Relaxed structures from a DFT study of Cu substituting for Al at the Σ3 (112)[1-10] symmetric tilt grain boundary in L12 Al3Sc

They can include metastable forms and reference structures, such as a clean host or a free molecule. Learned potentials proposed many of the starting structures, and made any amorphous part.

A slab (Al179CuSc60, net moment 0.8 μB), relaxed in r2SCAN with the first 40 atoms held:
240
Lattice="11.5587 7.0782 0 -11.5587 7.0782 0 0 0 37.88" pbc="T T F"
Sc -2.837 4.815 17.928
Sc 2.929 4.818 17.918
Sc -2.837 11.892 17.928
Sc 2.929 11.896 17.918
Al -5.735 4.847 17.97
Al 0.047 4.75 18.023
Al 5.824 4.847 17.97
Al 0.047 11.828 18.023
Al -9.948 7.14 18.99
Al -1.516 7.138 18.99
Al 1.611 7.14 18.99
Al 10.043 7.139 18.99
Al -7.164 7.185 18.992
Al -4.304 7.18 18.992
Al 4.395 7.185 18.992
Al 7.255 7.18 18.992
Sc 0.047 2.251 20.009
Sc 0.047 9.329 20.009
Al -7.126 4.617 20.231
Al -4.346 4.615 20.234
Al 4.433 4.617 20.231
Al 7.213 4.615 20.234
Al -1.445 4.704 20.295
Al 1.534 4.707 20.292
Al -1.445 11.782 20.295
Al 1.534 11.785 20.292
Sc -2.911 2.212 20.728
Sc 2.998 2.212 20.741
Al -5.736 9.197 20.747
Al 5.823 9.198 20.747
Sc -2.911 9.29 20.728
Sc 2.998 9.29 20.741
Al -7.139 6.947 21.748
Al 4.42 6.946 21.748
Al -10.132 7.026 21.709
Al -1.352 7.026 21.714
Al 1.427 7.026 21.709
Al 10.207 7.026 21.714
Al -4.331 6.947 21.751
Al 7.228 6.947 21.751
Al -2.558 7.113 6.482
Al 9 7.113 6.482
Al 0.108 0.63 6.585
Al 0.108 7.708 6.584
Al -5.493 7.108 6.699
Al 6.066 7.108 6.699
Al 1.718 2.565 7.125
Al 1.717 9.643 7.124
Al -1.658 2.513 7.182
Al -7.132 9.4 7.235
Al 4.427 9.399 7.235
Al -1.658 9.592 7.182
Al -4.278 9.435 7.282
Al 7.281 9.435 7.282
Sc -0.05 4.976 7.473
Sc -0.05 12.055 7.473
Al -5.761 4.739 7.983
Al 5.797 4.739 7.982
Sc 3.021 4.819 8.02
Sc 3.021 11.898 8.019
Sc -2.985 4.816 8.106
Sc -2.985 11.895 8.106
Al -10.013 7.201 8.794
Al 1.546 7.202 8.794
Al -7.165 7.205 8.935
Al -1.417 7.204 8.917
Al 4.393 7.205 8.935
Al 10.142 7.204 8.917
Al -4.237 7.225 9.044
Al 7.321 7.225 9.044
Sc 0.057 2.498 9.682
Al 2.95 2.455 9.707
Al 2.95 9.534 9.707
Sc 0.057 9.576 9.682
Al -2.845 2.46 9.78
Sc -5.725 9.546 9.846
Al -2.845 9.538 9.78
Sc 5.833 9.546 9.846
Al -1.358 4.87 10.49
Al 1.457 4.877 10.46
Al -1.358 11.948 10.49
Al 1.458 11.955 10.46
Al -7.194 4.842 10.57
Al -4.293 4.839 10.613
Al 4.364 4.842 10.57
Al 7.266 4.839 10.614
Al 0.062 0.139 11.379
Sc -8.629 7.207 11.429
Al 0.062 7.218 11.379
Sc 2.929 7.207 11.429
Al -5.74 7.195 11.454
Sc -2.832 7.193 11.476
Al 5.818 7.195 11.454
Sc 8.727 7.193 11.476
Al 1.485 2.496 12.232
Al 1.485 9.574 12.232
Al -1.378 2.487 12.253
Al -7.185 9.548 12.297
Al -4.283 9.548 12.312
Al 4.374 9.548 12.297
Al 7.276 9.548 12.312
Al -1.378 9.566 12.253
Sc -5.737 4.84 13.09
Al -2.827 4.825 13.088
Al 2.92 4.835 13.066
Sc 5.821 4.84 13.09
Sc 0.05 4.855 13.052
Al -2.827 11.904 13.088
Sc 0.05 11.933 13.052
Al 2.92 11.913 13.066
Al -10.071 7.218 13.929
Al -7.194 7.213 13.937
Al -1.385 7.216 13.943
Al 1.487 7.218 13.93
Al 4.364 7.213 13.937
Al 10.173 7.216 13.943
Al -4.279 7.213 13.951
Al 7.28 7.213 13.951
Sc -2.842 2.479 14.847
Al 0.047 2.481 14.798
Sc 2.936 2.484 14.834
Al -5.735 9.572 14.82
Sc -2.842 9.557 14.847
Al 0.047 9.559 14.798
Sc 2.936 9.562 14.834
Al 5.823 9.572 14.82
Al -7.185 4.87 15.548
Al 1.477 4.853 15.547
Al 4.372 4.87 15.548
Al 1.477 11.931 15.547
Al -1.383 4.849 15.555
Al -4.282 4.866 15.556
Al 7.278 4.866 15.555
Al -1.384 11.927 15.555
Sc -5.735 7.219 16.416
Sc 5.824 7.218 16.415
Sc 0.046 0.117 16.476
Al -8.611 7.219 16.455
Al -2.857 7.215 16.465
Sc 0.046 7.196 16.476
Al 2.947 7.218 16.454
Al 8.702 7.215 16.465
Al -1.449 2.395 17.455
Al 1.543 2.396 17.451
Al -1.449 9.473 17.455
Al 1.544 9.474 17.451
Al -7.156 9.507 17.559
Al -4.309 9.504 17.573
Al 4.403 9.506 17.56
Al 7.25 9.503 17.573
Al -2.857 4.573 22.625
Al 2.943 4.574 22.622
Al -2.857 11.654 22.623
Al 2.944 11.65 22.624
Sc -5.739 4.563 22.656
Sc 0.045 4.615 22.653
Sc 5.819 4.563 22.658
Sc 0.047 11.693 22.652
Al -1.383 2.221 23.29
Al 1.465 2.218 23.291
Al -4.29 9.278 23.349
Al -1.381 9.299 23.291
Al 1.465 9.297 23.293
Al -7.174 9.278 23.355
Al 4.384 9.28 23.356
Al 7.267 9.279 23.35
Sc -8.63 6.97 24.238
Al -5.73 6.962 24.236
Al 0.037 6.984 24.224
Sc 2.929 6.972 24.24
Al 5.828 6.967 24.231
Al 0.036 14.061 24.223
Sc -2.843 6.967 24.263
Sc 8.714 6.968 24.265
Al -7.177 4.606 25.111
Al -4.293 4.606 25.101
Al -1.402 4.606 25.089
Al 1.486 4.612 25.102
Al 4.379 4.611 25.106
Al 7.267 4.611 25.093
Al -1.396 11.686 25.087
Al 1.49 11.685 25.1
Al -2.842 2.235 25.896
Sc 0.035 2.246 25.864
Al 2.931 2.243 25.907
Sc -5.722 9.317 25.876
Al -2.838 9.313 25.884
Sc 0.036 9.325 25.868
Al 2.933 9.321 25.916
Sc 5.835 9.321 25.883
Al -10.11 6.965 26.73
Al -7.14 6.955 26.731
Al 1.449 6.968 26.734
Al 4.418 6.968 26.733
Al -4.29 6.95 26.794
Al -1.399 6.96 26.797
Al 7.269 6.965 26.793
Al 10.162 6.96 26.791
Sc -2.839 4.561 27.545
Sc -2.841 11.645 27.528
Al 0.035 4.585 27.642
Sc 2.932 4.631 27.599
Al 5.842 4.592 27.646
Al 0.025 11.664 27.643
Sc 2.928 11.697 27.61
Al -5.717 4.591 27.652
Al 1.457 2.27 28.439
Al -7.178 9.335 28.41
Al -4.253 9.271 28.406
Al 1.442 9.348 28.449
Al 4.417 9.355 28.448
Al -1.376 2.227 28.453
Al -1.39 9.302 28.462
Al 7.254 9.306 28.458
Al -8.63 7.103 28.992
Al 2.939 7.111 28.999
Al -2.836 6.847 29.345
Al 8.713 6.854 29.323
Sc 0.096 6.945 29.367
Sc -5.769 6.967 29.354
Sc 5.787 6.962 29.361
Sc 0.085 14.03 29.362
Al -7.053 4.5 30.184
Al -1.415 4.541 30.183
Al 1.381 4.485 30.179
Al 4.513 4.504 30.208
Al -4.261 4.554 30.185
Al 7.305 4.583 30.179
Al -1.44 11.622 30.171
Al 1.342 11.569 30.19
Cu -5.676 9.573 30.416
Sc -2.834 2.112 30.91
Sc 2.958 2.111 30.909
Al 0.038 2.328 30.919
Sc -2.903 9.21 30.906
Sc 2.929 9.2 30.926
Al -0.021 9.403 30.925
Al 5.858 9.422 30.93
Al -8.644 6.218 31.408
Al 2.929 6.223 31.416

A slab (Al179CuSc60, net moment 0.1 μB), relaxed in r2SCAN with the first 40 atoms held:
240
Lattice="11.5587 7.0782 0 -11.5587 7.0782 0 0 0 37.88" pbc="T T F"
Sc -2.837 4.815 17.928
Sc 2.929 4.818 17.918
Sc -2.837 11.892 17.928
Sc 2.929 11.896 17.918
Al -5.735 4.847 17.97
Al 0.047 4.75 18.023
Al 5.824 4.847 17.97
Al 0.047 11.828 18.023
Al -9.948 7.14 18.99
Al -1.516 7.138 18.99
Al 1.611 7.14 18.99
Al 10.043 7.139 18.99
Al -7.164 7.185 18.992
Al -4.304 7.18 18.992
Al 4.395 7.185 18.992
Al 7.255 7.18 18.992
Sc 0.047 2.251 20.009
Sc 0.047 9.329 20.009
Al -7.126 4.617 20.231
Al -4.346 4.615 20.234
Al 4.433 4.617 20.231
Al 7.213 4.615 20.234
Al -1.445 4.704 20.295
Al 1.534 4.707 20.292
Al -1.445 11.782 20.295
Al 1.534 11.785 20.292
Sc -2.911 2.212 20.728
Sc 2.998 2.212 20.741
Al -5.736 9.197 20.747
Al 5.823 9.198 20.747
Sc -2.911 9.29 20.728
Sc 2.998 9.29 20.741
Al -7.139 6.947 21.748
Al 4.42 6.946 21.748
Al -10.132 7.026 21.709
Al -1.352 7.026 21.714
Al 1.427 7.026 21.709
Al 10.207 7.026 21.714
Al -4.331 6.947 21.751
Al 7.228 6.947 21.751
Al -2.525 7.12 6.463
Al 8.993 7.109 6.493
Al 0.092 0.647 6.608
Al 0.108 7.691 6.606
Al 6.059 7.092 6.701
Al -5.333 7.018 6.842
Al 1.743 2.554 7.123
Al 1.694 9.648 7.143
Al -1.686 2.53 7.179
Al -7.087 9.327 7.234
Al 4.404 9.396 7.238
Al -1.63 9.608 7.165
Al 7.263 9.425 7.284
Al -4.244 9.333 7.377
Sc -0.065 4.97 7.488
Sc -0.056 12.069 7.485
Al -5.789 4.692 7.994
Al 5.801 4.744 8.014
Sc 3.029 4.81 8.02
Sc 3.007 11.899 8.029
Sc -3.031 4.852 8.077
Sc -2.984 11.878 8.113
Al -9.999 7.208 8.796
Al 1.535 7.19 8.805
Al -1.492 7.207 8.926
Al 4.383 7.203 8.938
Al 10.133 7.205 8.925
Al -7.079 7.181 8.956
Al 7.319 7.222 9.044
Cu -4.249 7.266 9.155
Al 2.958 2.446 9.701
Sc 0.057 2.496 9.675
Al 2.941 9.53 9.712
Sc 0.046 9.568 9.684
Al -2.854 2.479 9.775
Al -2.868 9.502 9.793
Sc 5.826 9.545 9.851
Sc -5.736 9.576 9.857
Al -1.375 4.869 10.482
Al 1.454 4.871 10.46
Al -1.367 11.941 10.495
Al 1.45 11.953 10.464
Al -7.206 4.828 10.581
Al 4.358 4.846 10.576
Al 7.272 4.841 10.621
Al -4.314 4.896 10.575
Al 0.063 0.138 11.377
Sc -8.615 7.203 11.419
Al -5.705 7.195 11.413
Al 0.058 7.206 11.368
Sc 2.924 7.203 11.433
Sc -2.817 7.192 11.497
Al 5.816 7.196 11.457
Sc 8.725 7.198 11.477
Al -1.377 2.488 12.249
Al 1.487 2.494 12.227
Al 1.479 9.572 12.232
Al -7.184 9.546 12.298
Al -4.278 9.549 12.313
Al 4.372 9.545 12.3
Al -1.381 9.566 12.254
Al 7.276 9.559 12.305
Sc -5.739 4.841 13.088
Al -2.833 4.823 13.078
Al 2.917 4.833 13.069
Sc 5.821 4.839 13.092
Sc 0.047 4.852 13.052
Al -2.826 11.908 13.092
Sc 0.048 11.933 13.055
Al 2.918 11.915 13.066
Al -10.068 7.217 13.926
Al -7.187 7.213 13.928
Al -4.28 7.212 13.947
Al -1.383 7.214 13.948
Al 1.487 7.213 13.932
Al 4.363 7.211 13.94
Al 10.174 7.216 13.942
Al 7.279 7.216 13.95
Sc -2.841 2.481 14.842
Al 0.049 2.48 14.796
Sc 2.937 2.482 14.833
Al -5.735 9.574 14.823
Sc -2.842 9.557 14.848
Al 0.048 9.56 14.803
Sc 2.935 9.562 14.835
Al 5.823 9.573 14.818
Al 1.477 4.85 15.548
Al -7.186 4.871 15.546
Al 4.372 4.87 15.548
Al 1.476 11.93 15.548
Al -1.382 4.847 15.555
Al -4.283 4.865 15.553
Al 7.277 4.868 15.556
Al -1.383 11.928 15.556
Sc -5.735 7.219 16.412
Sc 5.823 7.22 16.415
Sc 0.047 0.118 16.474
Al -8.611 7.218 16.452
Al -2.857 7.216 16.466
Sc 0.046 7.195 16.476
Al 2.946 7.218 16.455
Al 8.702 7.216 16.464
Al 1.545 2.396 17.45
Al -1.448 2.395 17.454
Al -1.449 9.473 17.457
Al 1.543 9.475 17.45
Al -7.156 9.506 17.558
Al -4.309 9.503 17.572
Al 4.402 9.506 17.561
Al 7.25 9.504 17.574
Al -2.857 4.577 22.625
Al 2.944 4.574 22.624
Al -2.857 11.655 22.625
Al 2.944 11.652 22.624
Sc -5.739 4.564 22.656
Sc 0.046 4.616 22.651
Sc 5.82 4.564 22.657
Sc 0.046 11.694 22.652
Al -1.382 2.222 23.288
Al 1.465 2.22 23.291
Al -4.29 9.28 23.35
Al -1.382 9.3 23.289
Al 1.466 9.298 23.291
Al -7.175 9.281 23.355
Al 4.383 9.281 23.356
Al 7.269 9.28 23.35
Sc -8.63 6.974 24.237
Al -5.73 6.966 24.233
Al 0.036 6.984 24.223
Sc 2.929 6.974 24.237
Al 5.829 6.966 24.233
Al 0.036 14.063 24.223
Sc -2.843 6.971 24.262
Sc 8.715 6.971 24.262
Al -7.178 4.61 25.111
Al -4.293 4.61 25.101
Al -1.399 4.611 25.089
Al 1.488 4.612 25.1
Al 4.381 4.61 25.11
Al 7.265 4.611 25.101
Al -1.399 11.69 25.089
Al 1.488 11.69 25.101
Al -2.841 2.235 25.895
Sc 0.035 2.25 25.861
Al 2.933 2.243 25.914
Sc -5.723 9.32 25.879
Al -2.841 9.313 25.895
Sc 0.035 9.328 25.861
Al 2.933 9.322 25.915
Sc 5.836 9.32 25.879
Al -10.111 6.968 26.728
Al -7.14 6.963 26.731
Al 1.448 6.968 26.729
Al 4.419 6.963 26.732
Al -4.29 6.959 26.797
Al -1.398 6.962 26.791
Al 7.269 6.959 26.797
Al 10.16 6.962 26.791
Sc -2.843 4.563 27.541
Sc -2.844 11.641 27.541
Al -5.717 4.586 27.65
Al 0.029 4.588 27.639
Sc 2.933 4.628 27.607
Al 5.842 4.586 27.65
Al 0.028 11.665 27.639
Sc 2.933 11.706 27.61
Al -1.379 2.226 28.45
Al 1.448 2.274 28.44
Al -7.139 9.353 28.442
Al 1.449 9.351 28.44
Al 4.42 9.352 28.442
Al -4.306 9.302 28.455
Al -1.38 9.305 28.45
Al 7.253 9.303 28.456
Al -8.625 7.116 28.989
Al 2.934 7.112 28.992
Al -2.844 6.848 29.329
Al 8.715 6.848 29.329
Sc -5.774 6.954 29.366
Sc 0.089 6.952 29.363
Sc 5.785 6.954 29.367
Sc 0.089 14.031 29.363
Al -7.055 4.489 30.185
Al -4.26 4.541 30.177
Al -1.425 4.542 30.18
Al 1.367 4.493 30.178
Al 4.5 4.491 30.185
Al 7.297 4.541 30.177
Al -1.427 11.62 30.18
Al 1.363 11.569 30.178
Sc -2.84 2.107 30.911
Sc 2.938 2.115 30.923
Al 0.013 2.34 30.922
Sc -2.841 9.185 30.911
Sc 2.938 9.195 30.923
Al -5.701 9.417 30.928
Al 0.012 9.416 30.923
Al 5.859 9.416 30.929
Al -8.632 6.216 31.399
Al 2.927 6.22 31.406

A slab (Al179CuSc60, net moment 1.3 μB), relaxed in r2SCAN with the first 40 atoms held:
240
Lattice="11.5587 7.0782 0 -11.5587 7.0782 0 0 0 37.88" pbc="T T F"
Sc -2.837 4.815 17.928
Sc 2.929 4.818 17.918
Sc -2.837 11.892 17.928
Sc 2.929 11.896 17.918
Al -5.735 4.847 17.97
Al 0.047 4.75 18.023
Al 5.824 4.847 17.97
Al 0.047 11.828 18.023
Al -9.948 7.14 18.99
Al -1.516 7.138 18.99
Al 1.611 7.14 18.99
Al 10.043 7.139 18.99
Al -7.164 7.185 18.992
Al -4.304 7.18 18.992
Al 4.395 7.185 18.992
Al 7.255 7.18 18.992
Sc 0.047 2.251 20.009
Sc 0.047 9.329 20.009
Al -7.126 4.617 20.231
Al -4.346 4.615 20.234
Al 4.433 4.617 20.231
Al 7.213 4.615 20.234
Al -1.445 4.704 20.295
Al 1.534 4.707 20.292
Al -1.445 11.782 20.295
Al 1.534 11.785 20.292
Sc -2.911 2.212 20.728
Sc 2.998 2.212 20.741
Al -5.736 9.197 20.747
Al 5.823 9.198 20.747
Sc -2.911 9.29 20.728
Sc 2.998 9.29 20.741
Al -7.139 6.947 21.748
Al 4.42 6.946 21.748
Al -10.132 7.026 21.709
Al -1.352 7.026 21.714
Al 1.427 7.026 21.709
Al 10.207 7.026 21.714
Al -4.331 6.947 21.751
Al 7.228 6.947 21.751
Al -2.565 7.132 6.487
Al -0.177 0.471 6.595
Al 0.087 7.767 6.601
Al -5.523 7.137 6.7
Al 6.12 7.148 6.702
Cu 8.762 7.461 6.928
Al 1.807 9.602 7.118
Al 1.545 2.501 7.155
Al -1.604 2.582 7.2
Al -7.218 9.353 7.213
Al 4.485 9.415 7.223
Al -1.695 9.613 7.175
Al -4.301 9.467 7.267
Al 7.296 9.505 7.289
Sc -0.058 5.032 7.483
Sc 0.029 11.934 7.569
Al 5.777 4.735 7.952
Al -5.743 4.761 7.992
Sc 2.986 4.754 8.015
Sc 3.049 11.895 8.024
Sc -2.969 4.855 8.132
Sc -2.987 11.937 8.061
Al -10.061 7.197 8.754
Al 1.576 7.186 8.765
Al -7.179 7.194 8.943
Al -1.429 7.222 8.923
Al 4.417 7.176 8.892
Al -4.247 7.244 9.039
Al 10.151 7.183 8.969
Al 7.311 7.234 9.068
Al 2.919 2.43 9.711
Sc 0.037 2.491 9.718
Sc 0.075 9.548 9.682
Al 2.971 9.519 9.689
Al -2.849 2.482 9.8
Sc -5.753 9.542 9.826
Al -2.854 9.564 9.761
Sc 5.837 9.551 9.848
Al -1.36 4.881 10.511
Al 1.454 4.87 10.462
Al -1.366 11.925 10.486
Al 1.457 11.941 10.457
Al -7.194 4.839 10.576
Al 4.359 4.829 10.557
Al 7.263 4.837 10.59
Al -4.296 4.853 10.623
Al 0.054 0.129 11.396
Sc -8.642 7.197 11.423
Al 0.067 7.214 11.385
Sc 2.945 7.201 11.408
Al -5.747 7.199 11.453
Sc -2.835 7.206 11.473
Al 5.823 7.196 11.46
Sc 8.727 7.194 11.482
Al 1.482 2.489 12.243
Al 1.49 9.565 12.229
Al -1.386 2.491 12.27
Al -7.19 9.542 12.292
Al -4.291 9.549 12.303
Al 4.377 9.546 12.296
Al -1.378 9.564 12.251
Al 7.275 9.556 12.318
Sc -5.74 4.845 13.094
Al -2.829 4.834 13.095
Al 2.922 4.833 13.06
Sc 5.822 4.837 13.083
Sc 0.052 4.854 13.056
Al -2.83 11.9 13.081
Sc 0.049 11.924 13.057
Al 2.919 11.909 13.066
Al -10.073 7.215 13.931
Al -7.197 7.213 13.936
Al -4.281 7.217 13.949
Al -1.385 7.217 13.943
Al 1.491 7.213 13.926
Al 4.366 7.212 13.932
Al 10.172 7.211 13.946
Al 7.278 7.211 13.951
Al 0.046 2.482 14.803
Sc 2.934 2.483 14.833
Al -5.736 9.571 14.814
Sc -2.843 9.558 14.842
Al 0.048 9.555 14.795
Sc 2.936 9.56 14.831
Al 5.822 9.572 14.819
Sc -2.845 2.48 14.853
Al -7.187 4.868 15.548
Al 1.478 4.853 15.547
Al 4.373 4.87 15.544
Al 1.477 11.927 15.549
Al -4.283 4.869 15.557
Al -1.383 4.851 15.557
Al 7.275 4.864 15.554
Al -1.384 11.925 15.556
Sc -5.736 7.22 16.415
Sc 5.823 7.218 16.414
Sc 0.046 0.116 16.476
Al -8.612 7.218 16.455
Al -2.858 7.217 16.464
Sc 0.047 7.196 16.476
Al 2.948 7.217 16.453
Al 8.701 7.214 16.466
Al 1.544 9.474 17.449
Al -1.449 2.395 17.456
Al 1.543 2.396 17.451
Al -1.449 9.474 17.453
Al -7.157 9.506 17.56
Al -4.309 9.504 17.573
Al 4.402 9.506 17.558
Al 7.249 9.503 17.573
Al -2.857 4.576 22.625
Al 2.944 4.574 22.624
Al -2.857 11.654 22.625
Al 2.944 11.652 22.624
Sc -5.739 4.563 22.656
Sc 0.046 4.616 22.651
Sc 5.82 4.563 22.656
Sc 0.046 11.694 22.652
Al -1.382 2.221 23.289
Al 1.465 2.219 23.29
Al -4.29 9.28 23.35
Al -1.382 9.3 23.289
Al 1.466 9.298 23.291
Al -7.175 9.281 23.356
Al 4.384 9.28 23.356
Al 7.269 9.28 23.35
Sc -8.63 6.974 24.237
Al -5.73 6.965 24.233
Al 0.036 6.984 24.223
Sc 2.929 6.974 24.237
Al 5.829 6.965 24.233
Al 0.036 14.062 24.223
Sc -2.843 6.971 24.261
Sc 8.715 6.971 24.262
Al -7.177 4.61 25.111
Al -4.293 4.61 25.101
Al -1.399 4.611 25.089
Al 1.488 4.613 25.1
Al 4.382 4.61 25.11
Al 7.265 4.61 25.101
Al -1.399 11.689 25.09
Al 1.488 11.69 25.101
Al -2.841 2.235 25.895
Sc 0.035 2.25 25.861
Al 2.933 2.243 25.914
Sc -5.723 9.32 25.879
Al -2.841 9.313 25.895
Sc 0.035 9.327 25.861
Al 2.933 9.322 25.915
Sc 5.836 9.319 25.879
Al -10.111 6.968 26.727
Al -7.139 6.963 26.73
Al 1.449 6.968 26.729
Al 4.418 6.963 26.732
Al -4.289 6.959 26.797
Al -1.398 6.962 26.791
Al 7.269 6.959 26.797
Al 10.16 6.962 26.791
Sc -2.843 4.563 27.541
Sc -2.844 11.641 27.541
Al -5.716 4.586 27.649
Al 0.029 4.588 27.64
Sc 2.933 4.627 27.606
Al 0.028 11.665 27.639
Sc 2.933 11.706 27.61
Al 5.841 4.586 27.65
Al -1.379 2.227 28.45
Al 1.449 2.274 28.44
Al -7.139 9.353 28.442
Al 1.449 9.351 28.44
Al 4.42 9.351 28.442
Al -4.306 9.303 28.455
Al -1.38 9.305 28.451
Al 7.254 9.302 28.456
Al -8.625 7.115 28.988
Al 2.934 7.111 28.994
Al -2.844 6.848 29.329
Al 8.715 6.848 29.329
Sc -5.774 6.953 29.366
Sc 0.089 6.952 29.364
Sc 5.785 6.954 29.367
Sc 0.09 14.031 29.363
Al -7.053 4.488 30.185
Al -4.259 4.541 30.177
Al -1.424 4.542 30.18
Al 1.37 4.494 30.178
Al 4.496 4.493 30.185
Al 7.296 4.542 30.177
Al -1.427 11.62 30.18
Al 1.361 11.568 30.177
Sc -2.839 2.107 30.911
Sc 2.938 2.113 30.923
Al 0.015 2.34 30.921
Sc -2.842 9.185 30.911
Sc 2.938 9.197 30.923
Al -5.702 9.418 30.927
Al 0.011 9.416 30.924
Al 5.86 9.416 30.93
Al -8.631 6.214 31.397
Al 2.927 6.224 31.411
